Relaxed structures from a DFT study of interstitial Ni at the As core of the 90° Shockley partial in GaAs (F-43m)

They can include metastable forms and reference structures, such as a clean host or a free molecule. Learned potentials proposed many of the starting structures, and made any amorphous part.

The defect in the dipole's cell (As288Ga288Ni), relaxed in r2SCAN:
577
Lattice="19.6274 -19.6999 0.0151 21.968 19.6999 -0.0305 0 0 16.0337" pbc="T T T"
Ga 22.716 -15.99 0.008
As 22.62 -13.534 0.006
As 10.972 -10.279 0.011
As 17.961 -10.265 0.007
As 24.883 -10.226 0.002
Ga 20.282 -9.442 0.006
As 20.324 -6.984 0.009
As 27.219 -6.971 0.004
Ga 15.702 -6.156 0.001
Ga 22.642 -6.154 0.007
Ga 29.526 -6.177 0.016
Ga 8.602 -6.124 0.013
As 36.282 -3.85 0.011
As 8.513 -3.663 0.015
As 15.829 -3.697 0
As 22.76 -3.697 0.01
As 29.611 -3.722 0.027
Ga 3.822 -2.866 0.008
Ga 18.19 -2.882 0.006
Ga 25.077 -2.86 0.005
As 18.519 -0.437 0.007
As 25.344 -0.406 0.008
Ga 1.125 0.418 0.012
Ga 20.841 0.416 -0.004
As 35.395 2.771 -0.009
As 21.127 2.863 0.003
As 28.071 2.882 0.013
As 14.348 2.997 -0.005
Ga 16.637 3.742 0.001
Ga 23.455 3.707 0.006
As 30.559 6.118 0.025
As 16.708 6.174 0.004
As 23.573 6.162 0.001
Ga 32.914 6.921 -0.015
Ga 19.004 6.979 -0.002
Ga 25.899 6.987 0.006
As 12.135 9.418 -0.016
As 19.03 9.423 -0.003
As 25.943 9.447 -0.004
Ga 14.438 10.197 0.017
Ga 21.324 10.259 -0.01
Ga 28.269 10.268 0.005
As 21.292 12.712 -0.018
As 28.25 12.732 -0.011
Ga 16.717 13.424 -0.005
Ga 23.591 13.542 -0.018
Ga 18.882 16.785 -0.019
As 3.471 -0.413 0.068
Ga 7.906 0.416 0.062
Ga 30.466 3.638 0.065
As 14.423 12.63 0.05
Ga 31.912 -2.943 0.175
Ga 13.891 0.614 0.262
As 32.514 -0.562 0.673
Ga 11.631 0.613 1.321
As 34.767 -0.647 1.814
Ga 12.181 -6.066 1.943
As 12.242 -3.579 1.857
As 10.96 2.933 1.901
Ga 8.7 7.022 1.948
As 16.968 -16.83 1.998
Ga 19.271 -15.989 2.007
As 19.161 -13.537 2.007
As 26.042 -13.498 1.99
Ga 14.455 -12.763 2.01
Ga 21.466 -12.714 2.007
As 14.46 -10.277 2.005
As 21.438 -10.26 2.007
As 28.309 -10.248 1.991
Ga 30.62 -9.497 2
Ga 9.815 -9.404 2.021
Ga 16.795 -9.446 2.013
Ga 23.741 -9.428 2.009
As 30.62 -7.072 2.005
As 16.84 -6.977 2.02
As 23.775 -6.977 2.009
As 9.832 -6.909 2.011
Ga 19.178 -6.163 2.016
Ga 26.082 -6.164 2.005
As 5.035 -3.667 2.02
As 19.303 -3.703 2.025
As 26.174 -3.709 2.003
Ga 35.146 -3.056 2.009
Ga 21.64 -2.867 2.015
Ga 28.48 -2.915 2.009
Ga 14.681 -2.826 1.984
As 28.743 -0.455 1.952
As 21.909 -0.414 2.025
Ga 17.488 0.408 2.034
Ga 24.236 0.438 2.007
Ga 39.327 0.423 1.981
As 4.234 2.877 1.997
As 17.707 2.86 2.007
As 24.592 2.881 2.016
Ga 34.125 3.548 1.991
Ga 20.012 3.69 2.011
Ga 26.954 3.705 2.037
Ga 6.486 3.764 1.961
Ga 13.205 3.821 1.975
As 20.125 6.143 2.003
As 34.085 6.054 1.985
As 13.264 6.238 2.002
As 27.062 6.166 2.016
Ga 15.574 6.974 2.008
Ga 22.431 6.985 2.005
Ga 29.415 6.957 2.038
As 15.587 9.406 2.017
As 22.474 9.442 1.997
As 29.454 9.441 2.01
Ga 17.882 10.216 2.007
Ga 24.786 10.275 1.999
As 17.858 12.656 2.007
As 24.768 12.735 1.99
Ga 20.134 13.512 1.991
Ga 27.084 13.571 1.995
As 20.037 15.964 1.982
Ga 22.31 16.811 1.978
As 22.009 19.269 1.988
Ga 32.913 -6.302 2.092
Ga 7.354 -2.799 2.059
As 15.19 -0.41 2.067
Ga 4.653 0.432 2.059
As 31.665 2.777 2.083
As 32.886 -3.879 2.179
As 7.039 -0.343 2.2
Ga 31.016 0.386 2.361
As 11.754 -0.369 3.654
Ga 11.185 -2.765 3.916
As 38.138 -0.438 3.921
Ga 27.657 0.401 3.941
Ga 35.762 0.399 3.86
Ga 9.851 3.812 3.931
As 9.841 6.241 3.946
As 20.433 -16.823 4.013
Ga 22.722 -15.988 4.017
As 15.671 -13.551 4.009
As 22.613 -13.539 4.013
Ga 17.992 -12.723 4.011
Ga 24.904 -12.714 4.009
As 10.979 -10.271 4.02
As 17.97 -10.264 4.013
As 24.867 -10.269 4.01
Ga 27.163 -9.468 4.001
Ga 13.303 -9.401 4.002
Ga 20.289 -9.443 4.013
As 20.333 -6.986 4.014
As 27.167 -7.036 4.009
As 13.326 -6.909 3.983
Ga 29.478 -6.321 4.007
Ga 22.647 -6.154 4.013
Ga 15.683 -6.122 4.023
Ga 8.678 -6.014 4.022
As 29.472 -3.906 3.996
As 36.274 -3.798 4.022
As 15.778 -3.654 4.036
As 22.768 -3.699 4.013
As 8.704 -3.503 4.027
Ga 3.803 -2.876 4.015
Ga 18.16 -2.862 4.028
Ga 25.084 -2.87 4.008
As 3.471 -0.42 4.019
As 25.344 -0.416 4.001
Ga 1.153 0.427 4
As 28.13 2.835 4.031
As 35.413 2.84 3.975
As 14.278 2.872 3.963
As 21.132 2.865 4.018
As 7.568 3 3.99
Ga 16.577 3.675 4.005
Ga 23.459 3.711 4.018
Ga 37.745 3.69 3.968
As 16.681 6.124 4.007
As 23.582 6.171 4.01
Ga 18.981 6.946 4.007
Ga 32.932 6.934 3.998
Ga 12.134 7.023 4.005
Ga 25.909 7.005 4.013
As 12.131 9.447 4.009
As 19.022 9.394 4.004
As 25.964 9.471 4.003
Ga 14.446 10.185 4.027
Ga 21.314 10.244 4.001
Ga 28.297 10.309 4.004
As 21.289 12.698 3.994
As 28.309 12.791 3.993
Ga 16.709 13.458 4.011
Ga 23.585 13.533 3.992
As 23.479 15.986 3.983
Ga 18.88 16.808 3.973
As 18.491 -0.416 4.09
Ga 14.054 0.404 4.058
Ga 20.834 0.417 4.056
Ga 30.558 3.607 4.101
As 30.584 6.098 4.056
As 14.438 12.61 4.055
Ga 31.696 -3.044 4.176
Ga 8.064 0.615 4.274
As 31.167 -0.639 4.695
Ga 10.317 0.609 5.341
As 28.891 -0.607 5.795
As 34.83 -0.489 5.883
Ga 39.285 0.416 5.93
As 10.935 2.931 5.913
As 16.956 -16.831 6.01
Ga 19.265 -15.997 6.018
As 19.157 -13.542 6.02
As 26.04 -13.496 6.027
Ga 14.503 -12.712 6.014
Ga 21.463 -12.721 6.021
As 21.433 -10.265 6.02
As 28.31 -10.25 6.006
As 14.485 -10.242 6.004
Ga 30.614 -9.474 6.031
Ga 9.817 -9.401 6.023
Ga 16.816 -9.431 6.016
Ga 23.735 -9.437 6.014
As 16.859 -6.97 6.013
As 23.765 -6.988 6.019
As 30.612 -7.045 6.036
As 9.832 -6.908 6.025
Ga 19.194 -6.157 6.019
Ga 26.072 -6.191 6.017
Ga 12.178 -6.065 6.008
As 5.013 -3.692 6.011
As 19.324 -3.701 6.018
As 26.146 -3.745 6.019
As 12.232 -3.574 6.006
Ga 28.45 -3.011 5.989
Ga 35.103 -2.956 5.988
Ga 21.663 -2.867 6.023
Ga 7.322 -2.821 6.013
As 21.986 -0.42 6.035
Ga 4.491 0.431 6.05
Ga 24.314 0.436 6.028
As 4.227 2.886 6.011
As 17.681 2.856 6.018
As 24.608 2.884 6.018
Ga 13.225 3.722 5.975
Ga 19.998 3.681 6.015
Ga 26.966 3.7 6.007
Ga 34.233 3.676 6.018
Ga 6.492 3.766 6.02
As 20.117 6.136 6.012
As 34.15 6.142 6
As 13.251 6.168 5.996
As 27.067 6.164 6.013
Ga 15.557 6.942 6.011
Ga 8.704 7.013 5.968
Ga 22.424 6.979 6.009
Ga 29.412 6.978 6.03
As 15.586 9.376 6.019
As 22.47 9.435 6.005
As 29.452 9.456 6.011
Ga 17.879 10.201 6.005
Ga 24.781 10.267 6.003
As 17.863 12.643 5.997
As 24.76 12.724 5.995
Ga 20.134 13.52 5.993
Ga 27.073 13.554 5.99
As 20.037 15.976 5.978
Ga 22.311 16.823 5.984
As 22.009 19.283 5.967
Ga 32.915 -6.297 6.063
As 32.887 -3.865 6.109
Ga 14.642 -2.795 6.063
As 6.777 -0.405 6.098
Ga 17.314 0.414 6.087
As 31.904 2.814 6.11
As 14.92 -0.343 6.206
Ga 32.589 0.425 6.361
As 10.198 -0.394 7.658
Ga 10.829 -2.788 7.917
Ga 35.953 0.372 7.851
Ga 9.865 3.781 7.933
As 20.425 -16.825 8.027
Ga 22.715 -15.989 8.029
As 15.674 -13.542 8.023
As 22.618 -13.534 8.026
Ga 17.994 -12.716 8.027
Ga 24.9 -12.671 8.02
As 10.981 -10.259 8.031
As 17.97 -10.254 8.026
As 24.88 -10.228 8.021
Ga 13.315 -9.425 8.013
Ga 20.291 -9.435 8.026
Ga 27.185 -9.424 8.01
As 20.334 -6.976 8.028
As 27.212 -6.978 8.023
As 13.359 -6.95 7.992
Ga 29.519 -6.187 8.039
Ga 8.604 -6.122 8.03
Ga 15.709 -6.149 8.021
Ga 22.654 -6.149 8.028
As 36.265 -3.818 7.965
As 8.515 -3.661 8.034
As 15.835 -3.691 8.019
As 22.783 -3.689 8.03
As 29.579 -3.73 8.034
Ga 3.825 -2.864 8.027
Ga 18.198 -2.877 8.028
Ga 25.109 -2.857 8.028
As 18.53 -0.432 8.028
As 25.528 -0.415 7.97
As 38.255 -0.447 7.958
Ga 1.128 0.421 8.035
Ga 20.857 0.415 8.019
Ga 27.935 0.422 7.966
As 35.436 2.808 8.007
As 7.621 2.89 8.002
As 21.128 2.864 8.018
As 28.177 2.868 7.986
As 14.344 2.997 8.014
Ga 16.632 3.744 8.02
Ga 23.456 3.708 8.013
Ga 37.746 3.696 8
As 30.592 6.116 8.021
As 9.834 6.213 7.968
As 16.705 6.175 8.022
As 23.572 6.163 8.014
Ga 32.936 6.95 8.005
Ga 12.132 6.99 7.998
Ga 19.001 6.978 8.015
Ga 25.899 6.987 8.01
As 12.13 9.421 8.01
As 19.031 9.419 8.012
As 25.944 9.447 8.008
Ga 14.443 10.173 8.019
Ga 21.324 10.261 8.007
Ga 28.267 10.277 8.008
As 14.433 12.598 8.034
As 21.295 12.714 8
As 28.25 12.738 8.001
Ga 16.709 13.442 7.986
Ga 23.593 13.545 8
As 23.493 16 7.99
Ga 18.877 16.789 7.978
As 3.474 -0.411 8.088
Ga 7.907 0.417 8.083
Ga 30.582 3.629 8.06
Ga 31.903 -3.028 8.168
Ga 13.885 0.615 8.281
As 32.471 -0.632 8.607
Ga 11.628 0.614 9.343
As 34.758 -0.659 9.705
As 12.243 -3.577 9.876
As 10.958 2.933 9.919
As 16.966 -16.834 10.029
Ga 19.269 -15.991 10.034
As 19.16 -13.538 10.031
As 26.041 -13.496 10.01
Ga 14.461 -12.759 10.029
Ga 21.467 -12.712 10.029
As 14.466 -10.273 10.025
As 21.442 -10.257 10.028
As 28.305 -10.245 10.013
Ga 30.61 -9.486 10.027
Ga 9.818 -9.399 10.04
Ga 16.8 -9.442 10.032
Ga 23.746 -9.422 10.029
As 30.608 -7.057 10.039
As 16.847 -6.972 10.039
As 23.787 -6.969 10.031
As 9.834 -6.904 10.03
Ga 19.186 -6.158 10.035
Ga 26.095 -6.15 10.028
Ga 12.182 -6.063 9.963
As 5.034 -3.667 10.04
As 19.319 -3.697 10.043
As 26.205 -3.693 10.033
Ga 35.134 -3.079 9.976
Ga 21.662 -2.861 10.033
Ga 28.519 -2.894 10.05
Ga 14.682 -2.824 10.002
As 21.981 -0.413 10.018
Ga 17.487 0.411 10.048
Ga 24.345 0.427 9.981
Ga 39.289 0.415 9.989
As 4.234 2.877 10.017
As 17.706 2.863 10.024
As 24.614 2.878 10.004
Ga 34.13 3.555 10.011
Ga 20.011 3.693 10.024
Ga 26.974 3.691 9.998
Ga 6.485 3.766 9.982
Ga 13.203 3.821 9.993
As 20.124 6.146 10.02
As 34.095 6.061 10.002
As 13.264 6.238 10.021
As 27.071 6.159 10.004
Ga 8.698 7.024 9.969
Ga 15.573 6.976 10.027
Ga 22.43 6.986 10.018
Ga 29.412 6.984 10.012
As 15.585 9.407 10.034
As 22.474 9.443 10.014
As 29.452 9.46 10.008
Ga 17.879 10.219 10.013
Ga 24.786 10.275 10.012
As 17.853 12.659 9.999
As 24.767 12.735 10.007
Ga 20.13 13.516 10.002
Ga 27.084 13.571 10.012
As 20.028 15.967 9.985
Ga 22.302 16.814 9.989
As 21.984 19.27 9.995
Ga 32.925 -6.371 10.071
As 32.912 -3.973 10.133
Ga 7.353 -2.798 10.079
As 15.19 -0.408 10.083
As 28.86 -0.441 10.052
Ga 4.652 0.432 10.081
As 31.677 2.818 10.117
As 7.038 -0.342 10.22
Ga 31.148 0.414 10.369
As 11.756 -0.369 11.672
Ga 11.185 -2.764 11.933
As 38.097 -0.447 11.926
Ga 35.66 0.319 11.882
Ga 9.851 3.813 11.949
As 20.434 -16.824 12.034
Ga 22.723 -15.984 12.037
As 15.649 -13.579 12.03
As 22.618 -13.534 12.032
Ga 17.975 -12.738 12.033
Ga 24.909 -12.701 12.028
As 10.98 -10.276 12.039
As 17.964 -10.275 12.031
As 24.88 -10.251 12.03
Ga 13.3 -9.405 12.021
Ga 20.286 -9.446 12.032
Ga 27.176 -9.436 12.022
As 20.337 -6.987 12.033
As 27.197 -6.993 12.034
As 13.327 -6.912 12.001
Ga 29.502 -6.223 12.046
Ga 15.683 -6.123 12.04
Ga 22.654 -6.148 12.034
Ga 8.677 -6.013 12.04
As 36.277 -3.821 11.994
As 22.787 -3.693 12.035
As 8.703 -3.502 12.046
Ga 3.795 -2.878 12.031
Ga 18.163 -2.861 12.039
Ga 25.11 -2.857 12.039
As 3.458 -0.422 12.033
As 25.386 -0.405 12.021
Ga 1.135 0.422 12.012
Ga 20.856 0.415 12.041
Ga 27.701 0.451 12.012
As 35.365 2.774 11.997
As 14.28 2.872 11.98
As 21.14 2.865 12.023
As 28.094 2.888 12.029
As 7.569 3 12.008
Ga 16.578 3.68 12.022
Ga 23.47 3.705 12.015
Ga 37.707 3.655 11.997
As 16.68 6.131 12.028
As 9.842 6.241 11.964
As 23.587 6.166 12.016
As 30.557 6.175 12.038
Ga 32.928 6.926 12.016
Ga 12.134 7.024 12.023
Ga 18.981 6.952 12.022
Ga 25.915 6.997 12.012
As 12.131 9.449 12.026
As 19.017 9.401 12.017
As 25.966 9.465 12.011
Ga 14.446 10.188 12.048
Ga 21.312 10.246 12.017
Ga 28.296 10.307 12.016
As 21.281 12.701 12.009
As 28.308 12.79 12.009
Ga 16.709 13.443 12.007
Ga 23.58 13.532 12.007
As 23.469 15.986 11.998
Ga 18.874 16.809 11.98
As 29.548 -3.784 12.056
As 15.78 -3.654 12.051
Ga 31.831 -3.025 12.107
As 18.506 -0.416 12.091
Ga 14.055 0.404 12.074
Ga 30.472 3.722 12.067
As 14.434 12.61 12.073
As 32.374 -0.667 12.191
Ga 8.066 0.614 12.293
Ga 10.316 0.609 13.357
Ga 39.257 0.398 13.944
As 10.937 2.93 13.929
As 16.944 -16.846 14.029
Ga 19.255 -16.003 14.034
As 19.153 -13.547 14.037
As 26.043 -13.493 14.043
Ga 14.447 -12.774 14.03
Ga 21.462 -12.718 14.037
As 14.459 -10.286 14.02
As 21.438 -10.261 14.037
As 28.314 -10.243 14.022
Ga 16.794 -9.457 14.031
Ga 30.615 -9.462 14.043
Ga 9.815 -9.405 14.041
Ga 23.742 -9.422 14.031
As 16.847 -6.989 14.028
As 23.784 -6.968 14.038
As 9.831 -6.911 14.042
Ga 19.183 -6.168 14.033
Ga 12.177 -6.067 14.024
Ga 26.093 -6.145 14.039
As 5.01 -3.697 14.027
As 19.315 -3.71 14.03
As 26.207 -3.689 14.049
As 12.232 -3.576 14.022
Ga 35.201 -3.029 14.028
Ga 21.653 -2.872 14.032
Ga 7.318 -2.821 14.029
As 35.002 -0.606 14.019
As 21.961 -0.423 14.037
As 28.756 -0.411 14.043
Ga 24.277 0.44 14.024
Ga 31.034 0.463 13.973
As 4.231 2.886 14.027
As 17.688 2.856 14.031
As 24.589 2.886 14.032
Ga 34.107 3.508 14.026
Ga 13.228 3.721 13.991
Ga 20.006 3.68 14.026
Ga 26.936 3.723 14.032
Ga 6.493 3.768 14.036
As 34.083 6.03 14.017
As 20.121 6.138 14.026
As 13.254 6.167 14.01
As 27.056 6.179 14.03
Ga 8.706 7.018 13.984
Ga 15.556 6.953 14.033
Ga 22.431 6.974 14.022
As 15.581 9.389 14.048
As 22.471 9.431 14.019
As 29.447 9.463 14.031
Ga 17.877 10.207 14.022
Ga 24.783 10.26 14.017
As 17.853 12.648 14.014
As 24.758 12.718 14.01
Ga 20.126 13.521 14.01
Ga 27.072 13.547 14.008
As 20.021 15.976 13.995
Ga 22.298 16.821 14
As 21.992 19.28 13.982
As 30.622 -7.03 14.052
Ga 32.924 -6.28 14.095
As 32.921 -3.845 14.134
Ga 28.521 -2.874 14.058
Ga 14.642 -2.796 14.076
As 6.772 -0.406 14.112
Ga 4.485 0.429 14.062
Ga 17.322 0.413 14.092
As 31.626 2.836 14.069
Ga 29.399 6.989 14.052
As 14.927 -0.344 14.217
Ni 32.793 -0.932 14.49
As 10.198 -0.394 15.672
Ga 10.828 -2.788 15.932
Ga 9.867 3.781 15.947
As 20.427 -16.827 16.038
As 15.656 -13.559 16.037
Ga 17.98 -12.726 16.04
Ga 24.901 -12.669 16.035
Ga 13.304 -9.44 16.026
Ga 27.187 -9.418 16.025
As 13.353 -6.961 16.006
As 38.285 -0.451 16.007
Ga 35.979 0.352 16
Ga 27.655 0.456 16.016
As 7.623 2.889 16.017
Ga 37.711 3.68 16.005
As 9.837 6.213 15.982
Ga 12.136 6.989 16.01
As 23.488 15.998 16.004
